Relaxed structures from a DFT study of the reaction H* + H* → H2(g) (recombinative desorption) at the two atoms of one dimer (Ge-H and Ge-H) on H-covered Si0.5Ge0.5(001)-2×1, strained to the lattice of Si (−2.0%)

They can include metastable forms and reference structures, such as a clean host or a free molecule. Learned potentials proposed many of the starting structures, and made any amorphous part.

A slab (Ge57H48Si55), relaxed in r2SCAN+rVV10 with the first 64 atoms held:
160
Lattice="15.3748 0 0 0 15.3748 0 0 0 25" pbc="T T F"
H 1.922 0.803 6.033
H 5.766 0.766 6
H 9.609 0.803 6.033
H 13.453 0.766 6
H 1.922 3.04 6.033
H 9.609 3.04 6.033
H 5.766 3.078 6
H 13.453 3.078 6
H 1.922 4.647 6.033
H 5.766 4.647 6.033
H 9.609 4.61 6
H 13.453 4.61 6
H 1.922 6.884 6.033
H 5.766 6.884 6.033
H 9.609 6.921 6
H 13.453 6.921 6
H 1.922 8.453 6
H 5.766 8.453 6
H 9.609 8.453 6
H 13.453 8.491 6.033
H 13.453 10.728 6.033
H 1.922 10.765 6
H 5.766 10.765 6
H 9.609 10.765 6
H 1.922 12.335 6.033
H 5.766 12.335 6.033
H 9.609 12.297 6
H 13.453 12.335 6.033
H 1.922 14.571 6.033
H 5.766 14.571 6.033
H 9.609 14.609 6
H 13.453 14.571 6.033
Si 1.922 1.922 7.018
Ge 5.766 1.922 7.018
Si 9.609 1.922 7.018
Ge 13.453 1.922 7.018
Si 1.922 5.766 7.018
Si 5.766 5.766 7.018
Ge 9.609 5.766 7.018
Ge 13.453 5.766 7.018
Ge 1.922 9.609 7.018
Ge 5.766 9.609 7.018
Ge 9.609 9.609 7.018
Si 13.453 9.609 7.018
Si 1.922 13.453 7.018
Si 5.766 13.453 7.018
Ge 9.609 13.453 7.018
Si 13.453 13.453 7.018
Si 0 1.922 8.424
Ge 3.844 1.922 8.424
Si 7.687 1.922 8.424
Ge 11.531 1.922 8.424
Ge 0 5.766 8.424
Si 3.844 5.766 8.424
Ge 7.687 5.766 8.424
Ge 11.531 5.766 8.424
Ge 0 9.609 8.424
Si 3.844 9.609 8.424
Si 7.687 9.609 8.424
Si 11.531 9.609 8.424
Ge 0 13.453 8.424
Ge 3.844 13.453 8.424
Si 7.687 13.453 8.424
Si 11.531 13.453 8.424
Si 7.683 0.002 9.782
Si 15.342 0.028 9.81
Ge 7.658 3.818 9.835
Si 11.58 3.842 9.828
Ge 15.319 3.813 9.84
Si 3.865 3.869 9.787
Ge 3.847 7.69 9.817
Ge 7.685 7.714 9.846
Ge 11.548 7.718 9.846
Si 15.369 7.688 9.819
Ge 3.852 11.5 9.836
Si 7.691 11.529 9.781
Si 11.539 11.531 9.779
Si 15.361 11.53 9.818
Ge 3.843 0 9.868
Ge 11.561 15.344 9.858
Si 1.894 7.713 11.143
Si 1.889 11.508 11.143
Si 9.612 11.532 11.107
Si 9.574 15.362 11.147
Si 1.869 0.02 11.153
Ge 1.951 3.823 11.155
Ge 9.643 3.818 11.171
Si 9.616 7.723 11.194
Si 13.492 0.001 11.288
Ge 5.719 3.845 11.304
Si 13.424 3.813 11.295
Ge 5.761 7.699 11.333
Ge 13.497 7.707 11.305
Ge 5.81 11.523 11.288
Ge 13.447 11.542 11.261
Ge 5.807 15.371 11.299
Si 1.927 1.898 12.512
Si 9.598 1.877 12.502
Ge 1.914 5.798 12.517
Ge 9.625 5.79 12.545
Si 1.906 9.611 12.48
Si 9.604 9.644 12.487
Ge 1.9 13.448 12.487
Si 9.585 13.439 12.451
Si 13.445 1.906 12.681
Si 13.492 9.633 12.723
Si 13.489 13.476 12.694
Ge 5.725 1.919 12.792
Ge 13.492 5.732 12.752
Ge 5.763 5.764 12.802
Ge 5.77 9.623 12.816
Ge 5.781 13.443 12.791
Ge 11.449 13.464 13.942
Ge 0.065 1.949 13.999
Si 3.684 1.903 14.044
Ge 11.447 1.918 13.997
Si 0.104 9.611 13.98
Si 3.681 9.605 14.012
Ge 11.465 9.617 13.988
Si 7.841 9.654 14.035
Si 0.067 13.421 14.009
Si 3.716 13.443 14.029
Si 7.843 13.434 14.018
Ge 7.804 1.887 14.067
Ge 11.474 5.747 14.108
Si 0.115 5.777 14.061
Ge 3.727 5.802 14.124
Ge 7.799 5.77 14.133
Si 0.642 11.514 15.235
Ge 3.083 3.807 15.343
Si 10.886 3.804 15.319
Si 0.651 3.864 15.291
Si 0.668 7.721 15.253
Si 3.07 7.755 15.306
Ge 3.082 11.525 15.283
Si 8.414 11.55 15.271
Ge 10.847 11.552 15.29
Ge 0.638 15.343 15.294
Si 8.404 15.313 15.288
Ge 3.125 15.351 15.312
Ge 10.833 15.357 15.306
Ge 8.458 3.808 15.395
Ge 10.883 7.72 15.364
Ge 8.405 7.765 15.366
H 0.09 7.761 16.63
H 0.071 11.492 16.614
H 11.481 3.737 16.685
H 0.067 3.832 16.663
H 3.595 7.822 16.702
H 3.64 11.504 16.712
H 7.847 11.555 16.651
H 11.45 11.583 16.702
H 7.838 15.284 16.668
H 11.442 15.319 16.715
H 0.054 15.358 16.715
H 3.685 15.353 16.741
H 3.643 3.761 16.772
H 7.899 3.773 16.825
H 7.828 7.821 16.788
H 11.476 7.8 16.779
